Relaxed surfaces of Ni10Ge2BTe3 (Amm2)

Miller indices refer to the conventional cell with roughly a = 5.1 Å, b = 5.1 Å, c = 19.6 Å. A slab's termination, or an adsorbate's site, needn't be the most stable one. Unless it was free, the lattice is the bulk crystal's, which may come from another functional.

A (001) slab (1 B, 2 Ge, 10 Ni and 3 Te atoms, net moment 0.9 μB), relaxed in r2SCAN with the first 4 atoms held:
16
Lattice="5.1333 0 0 0 5.1367 0 0 0 21.1001" pbc="T T F"
Ge 2.567 0 10.537
Ge 0 2.568 10.534
Ni 2.567 2.568 10.499
Ni 0 0 10.572
Te 0 0 7.134
Te 2.567 2.568 7.157
Ni 1.275 1.276 8.85
Ni 3.858 1.276 8.85
Ni 1.275 3.861 8.85
Ni 3.858 3.861 8.85
Ni 1.295 1.296 12.246
Ni 3.838 1.296 12.246
Ni 1.295 3.84 12.246
Ni 3.838 3.84 12.246
B 0 0 12.736
Te 2.567 2.568 13.971

A (001) slab with Cl added as an adsorbate (2 B, 1 Cl, 4 Ge, 20 Ni and 6 Te atoms, net moment 1 μB), relaxed in r2SCAN with the first 20 atoms held:
33
Lattice="5.1333 5.1367 0 -5.1333 5.1367 0 0 0 21.1001" pbc="T T F"
Te 0 0 5.884
Te -2.567 2.568 5.907
Te 2.567 2.568 5.907
Te 0 5.137 5.884
Ni -1.275 1.276 7.6
Ni 1.275 1.276 7.6
Ni -3.858 3.861 7.6
Ni -1.275 3.861 7.6
Ni 1.275 3.861 7.6
Ni 3.858 3.861 7.6
Ni -1.275 6.412 7.6
Ni 1.275 6.412 7.6
Ni -2.567 2.568 9.249
Ni 2.567 2.568 9.249
Ni 0 0 9.322
Ge 0 2.568 9.284
Ge -2.567 5.137 9.287
Ni 0 5.137 9.322
Ge 2.567 5.137 9.287
Ge 0 7.705 9.284
Ni -1.248 1.248 10.998
Ni 1.247 1.249 10.999
Ni -1.295 3.839 10.987
Ni 1.296 3.84 10.988
Ni -3.886 3.889 10.998
Ni -1.296 6.433 10.986
Ni 1.295 6.434 10.989
Ni -1.247 9.025 10.999
B 0 5.136 11.492
B 0.001 0.001 12.032
Te -2.566 2.57 12.673
Te -2.566 7.704 12.673
Cl 0 0.003 13.827

A (001) slab with OH added as an adsorbate (2 B, 4 Ge, 1 H, 20 Ni, 1 O and 6 Te atoms, net moment 0.8 μB), relaxed in r2SCAN with the first 20 atoms held:
34
Lattice="5.1333 5.1367 0 -5.1333 5.1367 0 0 0 21.1001" pbc="T T F"
Te 0 0 5.884
Te -2.567 2.568 5.907
Te 2.567 2.568 5.907
Te 0 5.137 5.884
Ni -1.275 1.276 7.6
Ni 1.275 1.276 7.6
Ni -3.858 3.861 7.6
Ni -1.275 3.861 7.6
Ni 1.275 3.861 7.6
Ni 3.858 3.861 7.6
Ni -1.275 6.412 7.6
Ni 1.275 6.412 7.6
Ni -2.567 2.568 9.249
Ni 2.567 2.568 9.249
Ni 0 0 9.322
Ge 0 2.568 9.284
Ge -2.567 5.137 9.287
Ni 0 5.137 9.322
Ge 2.567 5.137 9.287
Ge 0 7.705 9.284
Ni -1.248 1.248 10.991
Ni 1.243 1.245 10.995
Ni -1.295 3.84 10.984
Ni 1.297 3.841 10.986
Ni 3.887 3.889 11.002
Ni -1.294 6.435 10.986
Ni 1.297 6.435 10.989
Ni 1.247 9.024 10.991
B 0.001 5.137 11.482
B 0.01 0.01 12.094
Te -2.563 2.572 12.674
Te 2.552 2.554 12.68
O 0.034 0.038 13.459
H -0.553 9.675 13.879

A (001) slab (2 B, 4 Ge, 20 Ni and 6 Te atoms, net moment 0.9 μB), relaxed in r2SCAN with the first 20 atoms held:
32
Lattice="5.1333 5.1367 0 -5.1333 5.1367 0 0 0 21.1001" pbc="T T F"
Te 0 0 5.884
Te -2.567 2.568 5.907
Te 2.567 2.568 5.907
Te 0 5.137 5.884
Ni -1.275 1.276 7.6
Ni 1.275 1.276 7.6
Ni -3.858 3.861 7.6
Ni -1.275 3.861 7.6
Ni 1.275 3.861 7.6
Ni 3.858 3.861 7.6
Ni -1.275 6.412 7.6
Ni 1.275 6.412 7.6
Ni -2.567 2.568 9.249
Ni 2.567 2.568 9.249
Ni 0 0 9.322
Ge 0 2.568 9.284
Ge -2.567 5.137 9.287
Ni 0 5.137 9.322
Ge 2.567 5.137 9.287
Ge 0 7.705 9.284
Ni -1.295 1.297 10.996
Ni 1.296 1.297 10.996
Ni -3.838 3.84 10.996
Ni -1.295 3.84 10.996
Ni 1.296 3.84 10.996
Ni 3.838 3.84 10.997
Ni -1.295 6.434 10.996
Ni 1.296 6.434 10.996
B 0 0.001 11.488
B 0 5.137 11.487
Te -2.567 2.569 12.723
Te 2.566 2.568 12.725
